Relaxed structures from a DFT study of CNH2 adsorbed on Si-terminated HfSi(210) (axes b < c < a)

They can include metastable forms and reference structures, such as a clean host or a free molecule. Learned potentials proposed many of the starting structures, and made any amorphous part.

A slab (CH2Hf24NSi24), relaxed in rev-vdW-DF2 with the first 20 atoms held:
52
Lattice="11.48 0 0 -4.7718 9.3161 0 0 0 22.5" pbc="T T F"
Si 0.788 1.233 6
Si 4.815 4.577 6
Si -1.598 5.891 6
Si 2.429 9.235 6
Hf 9.566 1.217 6.156
Hf 3.223 2.393 6.156
Hf 7.18 5.875 6.156
Hf 0.837 7.051 6.156
Hf 6.514 2.595 6.669
Hf 0.172 3.771 6.669
Hf 4.129 7.253 6.669
Hf -2.214 8.428 6.669
Si 4.923 0.411 6.825
Si 8.95 3.754 6.825
Si 2.537 5.069 6.825
Si 6.564 8.412 6.825
Si 2.329 3.303 8.543
Si 7.395 4.618 8.543
Si -0.057 7.961 8.543
Si 5.009 9.276 8.543
Hf 4.684 4.617 8.748
Hf 2.304 9.289 8.741
Hf 0.741 1.106 8.754
Hf -1.646 5.769 8.768
Hf 4.036 1.342 9.249
Hf 1.644 5.992 9.234
Hf 9.169 2.487 9.257
Hf 6.797 7.133 9.251
Si 4.066 7.184 9.34
Si 6.445 2.539 9.366
Si 0.073 3.755 9.358
Si -2.308 8.42 9.351
Hf 2.263 3.344 11.181
Hf 7.343 4.565 11.176
Si 2.542 7.934 11.224
Hf -0.158 7.998 11.181
Si -0.11 2.101 11.291
Hf 4.948 9.212 11.289
Si 4.946 3.33 11.363
Si -2.542 6.747 11.366
Hf 1.606 0.103 11.625
Hf -0.76 4.797 11.627
Hf 4.37 5.909 11.61
Hf 6.762 1.248 11.693
Si 3.99 1.19 12.077
Si 9.083 2.708 12.101
Si 1.633 5.85 12.063
Si 6.654 7.216 12.079
C 8.748 1.014 12.867
N 7.663 0.931 13.807
H 7.554 0.016 14.253
H 7.581 1.684 14.496

A slab (CH2Hf24NSi24), relaxed in rev-vdW-DF2 with the first 20 atoms held:
52
Lattice="11.48 0 0 -4.7718 9.3161 0 0 0 22.5" pbc="T T F"
Si 0.788 1.233 6
Si 4.815 4.577 6
Si -1.598 5.891 6
Si 2.429 9.235 6
Hf 9.566 1.217 6.156
Hf 3.223 2.393 6.156
Hf 7.18 5.875 6.156
Hf 0.837 7.051 6.156
Hf 6.514 2.595 6.669
Hf 0.172 3.771 6.669
Hf 4.129 7.253 6.669
Hf -2.214 8.428 6.669
Si 4.923 0.411 6.825
Si 8.95 3.754 6.825
Si 2.537 5.069 6.825
Si 6.564 8.412 6.825
Si 2.329 3.303 8.543
Si 7.395 4.618 8.543
Si -0.057 7.961 8.543
Si 5.009 9.276 8.543
Hf 2.296 9.283 8.744
Hf 0.741 1.106 8.757
Hf 4.685 4.622 8.758
Hf -1.64 5.765 8.75
Hf 4.023 1.337 9.248
Hf 9.172 2.482 9.241
Hf 1.642 5.99 9.268
Hf 6.786 7.148 9.251
Si -2.304 8.415 9.342
Si 6.445 2.53 9.351
Si 0.078 3.754 9.361
Si 4.056 7.194 9.358
Hf 2.255 3.307 11.163
Hf 7.37 4.526 11.183
Hf 5.002 9.206 11.183
Si -0.142 2.079 11.35
Si -2.582 6.746 11.273
Hf -0.145 7.966 11.288
Si 2.605 8 11.303
Si 4.958 3.326 11.36
Hf 1.604 0.097 11.613
Hf 6.756 1.251 11.61
Hf 4.412 5.914 11.626
Hf -0.78 4.777 11.694
Si 3.99 1.217 12.061
Si 9.036 2.549 12.066
Si 1.773 5.789 12.135
Si 6.663 7.232 12.073
C 0.145 6.276 12.917
N -0.034 7.478 13.633
H 0.761 7.87 14.143
H -0.909 7.573 14.154

A slab (CH2Hf24NSi24), relaxed in rev-vdW-DF2 with the first 20 atoms held:
52
Lattice="11.48 0 0 -4.7718 9.3161 0 0 0 22.5" pbc="T T F"
Si 0.788 1.233 6
Si 4.815 4.577 6
Si -1.598 5.891 6
Si 2.429 9.235 6
Hf 9.566 1.217 6.156
Hf 3.223 2.393 6.156
Hf 7.18 5.875 6.156
Hf 0.837 7.051 6.156
Hf 6.514 2.595 6.669
Hf 0.172 3.771 6.669
Hf 4.129 7.253 6.669
Hf -2.214 8.428 6.669
Si 4.923 0.411 6.825
Si 8.95 3.754 6.825
Si 2.537 5.069 6.825
Si 6.564 8.412 6.825
Si 2.329 3.303 8.543
Si 7.395 4.618 8.543
Si -0.057 7.961 8.543
Si 5.009 9.276 8.543
Hf -1.645 5.762 8.747
Hf 0.741 1.107 8.768
Hf 4.681 4.617 8.761
Hf 2.295 9.275 8.751
Hf 1.646 5.995 9.222
Hf 4.036 1.337 9.252
Hf 9.172 2.483 9.255
Si 0.074 3.759 9.342
Hf 6.793 7.148 9.253
Si 4.072 7.184 9.346
Si -2.308 8.418 9.35
Si 6.454 2.538 9.364
Hf 2.226 3.393 11.19
Hf 7.385 4.542 11.19
Si 2.607 7.949 11.242
Hf 5.005 9.188 11.187
Si 4.973 3.374 11.325
Si -2.529 6.745 11.324
Hf -0.125 8.052 11.25
Si -0.143 2.093 11.35
Hf 1.552 0.077 11.613
Hf -0.779 4.755 11.621
Hf 4.357 5.92 11.633
Hf 6.755 1.239 11.694
Si 3.861 1.363 12.063
Si 9.061 2.563 12.068
Si 1.616 5.87 12.066
Si 6.652 7.197 12.079
C 5.03 0.146 12.857
N 6.003 0.558 13.817
H 1.73 9.108 14.28
H 5.736 1.284 14.487
